Relaxed structures: P63/mmc Sm(0001) on C2/m TaAs2(10-1)

13 cells of Sm(0001) on 5 of TaAs2(10-1), with [5-4-10] along [111]; the film is strained by +2.7% and −2.8% in the plane and +0.1% along its normal. The learned potential PET-MAD placed the film on the substrate, for up to three pairs of terminations. DFT then relaxed up to 6 Å on each side of the interface, with the rest of the substrate held and the rest of the film rigid, and the same atoms of each slab alone.

The interface (As80Sm52Ta40), relaxed in r2SCAN+rVV10:
172
Lattice="3.4061 8.6994 0 -13.6245 8.6994 0 0 0 38.4" pbc="T T F"
As -10.219 8.261 7.173
As -6.813 8.261 7.173
As -3.407 8.261 7.173
As -0.001 8.261 7.173
As -10.219 16.96 7.173
As -3.41 3.187 7.644
As -0.004 3.187 7.644
As -10.222 11.886 7.644
As -6.816 11.886 7.644
As -3.41 11.886 7.644
Ta -1.71 1.33 8.346
Ta -11.928 10.029 8.346
Ta -8.522 10.029 8.346
Ta -5.116 10.029 8.346
Ta -1.71 10.029 8.346
Ta -8.519 7.108 8.889
Ta -5.113 7.108 8.889
Ta -1.707 7.108 8.889
Ta 1.7 7.108 8.889
Ta -8.519 15.807 8.889
As -6.811 5.057 9.212
As -3.405 5.057 9.212
As 0.001 5.057 9.212
As -10.217 13.756 9.212
As -6.811 13.756 9.212
As -0.004 0.095 10.077
As -10.223 8.794 10.077
As -6.817 8.794 10.077
As -3.41 8.794 10.077
As -0.004 8.794 10.077
As -1.704 2.545 10.704
As -11.923 11.244 10.704
As -8.517 11.244 10.704
As -5.111 11.244 10.704
As -1.704 11.244 10.704
As -8.518 6.249 11.373
As -5.112 6.249 11.373
As -1.706 6.249 11.373
As 1.7 6.249 11.373
As -8.518 14.949 11.373
Ta -3.409 4.282 11.863
Ta -0.002 4.282 11.863
Ta -10.221 12.982 11.863
Ta -6.815 12.982 11.863
Ta -3.409 12.982 11.863
Ta 0 1.329 12.449
Ta -10.218 10.028 12.449
Ta -6.812 10.028 12.449
Ta -3.406 10.028 12.449
Ta 0 10.028 12.449
As -11.921 8.058 12.982
As -8.515 8.058 12.982
As -5.109 8.058 12.982
As -1.703 8.058 12.982
As 1.703 8.058 12.982
As -1.703 3.064 13.627
As -11.921 11.764 13.627
As -8.515 11.764 13.627
As -5.109 11.764 13.627
As -1.703 11.764 13.627
As -6.812 5.495 14.338
As -3.406 5.495 14.338
As 0 5.495 14.338
As -10.218 14.194 14.338
As -6.812 14.194 14.338
As 0 0.502 14.983
As -10.218 9.201 14.983
As -6.812 9.201 14.983
As -3.406 9.201 14.983
As 0 9.201 14.983
Ta -8.515 7.231 15.516
Ta -5.109 7.231 15.516
Ta -1.703 7.231 15.516
Ta 1.703 7.231 15.516
Ta -8.515 15.93 15.516
Ta -5.092 4.29 16.085
Ta -1.677 4.288 16.065
Ta -11.915 12.992 16.109
Ta -8.522 12.972 16.122
Ta -5.129 12.97 16.05
As -3.387 2.353 16.524
As 0.002 2.326 16.599
As -10.233 11.011 16.617
As -6.832 10.986 16.631
As -3.372 11.028 16.569
As -6.827 5.957 17.218
As -3.361 6.035 17.325
As 0 6.064 17.274
As -10.228 14.739 17.28
As -6.832 14.703 17.26
As -1.644 8.541 17.833
As -8.572 8.4 17.909
As 1.732 8.5 17.904
As -11.923 8.41 17.959
As -5.091 8.355 18.057
As -5.135 12.082 18.545
As -1.693 3.556 18.633
As -5.14 3.49 18.696
As -11.889 12.121 18.688
As -8.469 12.058 18.756
Ta -3.431 10.123 19.009
Ta 0.05 10.278 18.993
Ta 0.042 1.474 19.085
Ta -6.799 10.043 19.133
Ta -10.185 10.09 19.09
Ta -6.976 7.092 19.577
Ta -10.251 7.201 19.733
Ta -0.06 7.455 19.669
Ta -10.294 16.009 19.734
Ta -2.994 7.393 19.814
As -5.182 13.919 20.236
As 1.463 5.537 20.252
As -8.713 14.113 20.372
As -4.93 6.036 20.671
As -1.674 9.649 20.787
As -8.437 8.847 20.861
As -11.845 9.082 20.905
As 1.68 9.27 20.855
Sm -0.947 4.073 21.24
As -5.014 10.33 21.198
Sm -2.949 12.412 21.391
Sm -10.906 12.206 21.612
Sm -7.142 12.21 21.696
As -1.352 6.828 22.021
Sm -6.139 8.143 22.52
Sm 1.437 6.989 22.78
Sm -8.635 6.285 22.92
Sm -8.656 15.417 22.946
Sm 0.062 1.201 23.031
Sm 0.017 10.528 22.992
Sm -3.662 5.558 23.125
Sm -3.08 8.987 23.129
Sm -9.902 9.416 23.136
Sm -5.548 11.08 25.13
Sm 0.726 3.779 25.244
Sm -0.885 7.038 25.303
Sm -9.265 11.926 25.31
Sm -6.544 4.996 25.457
Sm -7.942 8.441 25.796
Sm 1.618 9.512 25.848
Sm -6.89 14.355 25.795
Sm -2.797 4.174 25.89
Sm -4.415 7.736 25.878
Sm -11.665 9.038 25.852
Sm -1.934 10.522 25.856
Sm -10.602 15.035 25.889
Sm 0.32 1.543 28.611
Sm -3.348 2.212 28.611
Sm -0.99 4.889 28.611
Sm -4.658 5.558 28.611
Sm -8.326 6.227 28.611
Sm 1.368 7.566 28.611
Sm -2.3 8.235 28.611
Sm -5.968 8.904 28.611
Sm -9.636 9.573 28.611
Sm -3.61 11.581 28.611
Sm -7.278 12.25 28.611
Sm -10.946 12.919 28.611
Sm -8.588 15.596 28.611
Sm -1.339 2.808 31.391
Sm -5.007 3.477 31.391
Sm 1.019 5.485 31.391
Sm -2.649 6.154 31.391
Sm -6.317 6.823 31.391
Sm -9.985 7.492 31.391
Sm -0.291 8.83 31.391
Sm -3.959 9.5 31.391
Sm -7.627 10.169 31.391
Sm -11.295 10.838 31.391
Sm -5.269 12.845 31.391
Sm -8.937 13.515 31.391
Sm -10.247 16.861 31.391

The strained slab of P63/mmc Sm(0001) alone (Sm52), relaxed in r2SCAN+rVV10:
52
Lattice="3.4061 8.6994 0 -13.6245 8.6994 0 0 0 21.6" pbc="T T F"
Sm 0.318 1.533 6.497
Sm -3.349 2.202 6.495
Sm -0.992 4.877 6.503
Sm -4.659 5.546 6.506
Sm -8.329 6.216 6.503
Sm 1.368 7.555 6.498
Sm -2.301 8.225 6.498
Sm -5.969 8.893 6.495
Sm -9.637 9.564 6.492
Sm -3.612 11.571 6.498
Sm -7.28 12.239 6.503
Sm -10.948 12.908 6.504
Sm -8.589 15.584 6.501
Sm 0.671 3.634 9.291
Sm -2.996 4.303 9.29
Sm -6.666 4.974 9.291
Sm -0.64 6.982 9.288
Sm -4.307 7.651 9.289
Sm -7.975 8.32 9.287
Sm -11.643 8.989 9.287
Sm 1.719 9.657 9.288
Sm -1.949 10.327 9.288
Sm -5.616 10.995 9.289
Sm -9.285 11.664 9.29
Sm -6.928 14.342 9.291
Sm -10.596 15.011 9.29
Sm 0.333 1.548 12.25
Sm -3.335 2.218 12.25
Sm -0.977 4.894 12.25
Sm -4.645 5.563 12.25
Sm -8.313 6.233 12.25
Sm 1.381 7.571 12.25
Sm -2.287 8.24 12.25
Sm -5.955 8.909 12.25
Sm -9.623 9.579 12.25
Sm -3.597 11.586 12.25
Sm -7.265 12.255 12.25
Sm -10.933 12.924 12.25
Sm -8.575 15.601 12.25
Sm -1.326 2.813 15.029
Sm -4.994 3.482 15.029
Sm 1.032 5.49 15.029
Sm -2.636 6.159 15.029
Sm -6.304 6.828 15.029
Sm -9.972 7.497 15.029
Sm -0.278 8.836 15.029
Sm -3.946 9.505 15.029
Sm -7.614 10.174 15.029
Sm -11.282 10.843 15.029
Sm -5.256 12.851 15.029
Sm -8.924 13.52 15.029
Sm -10.234 16.866 15.029
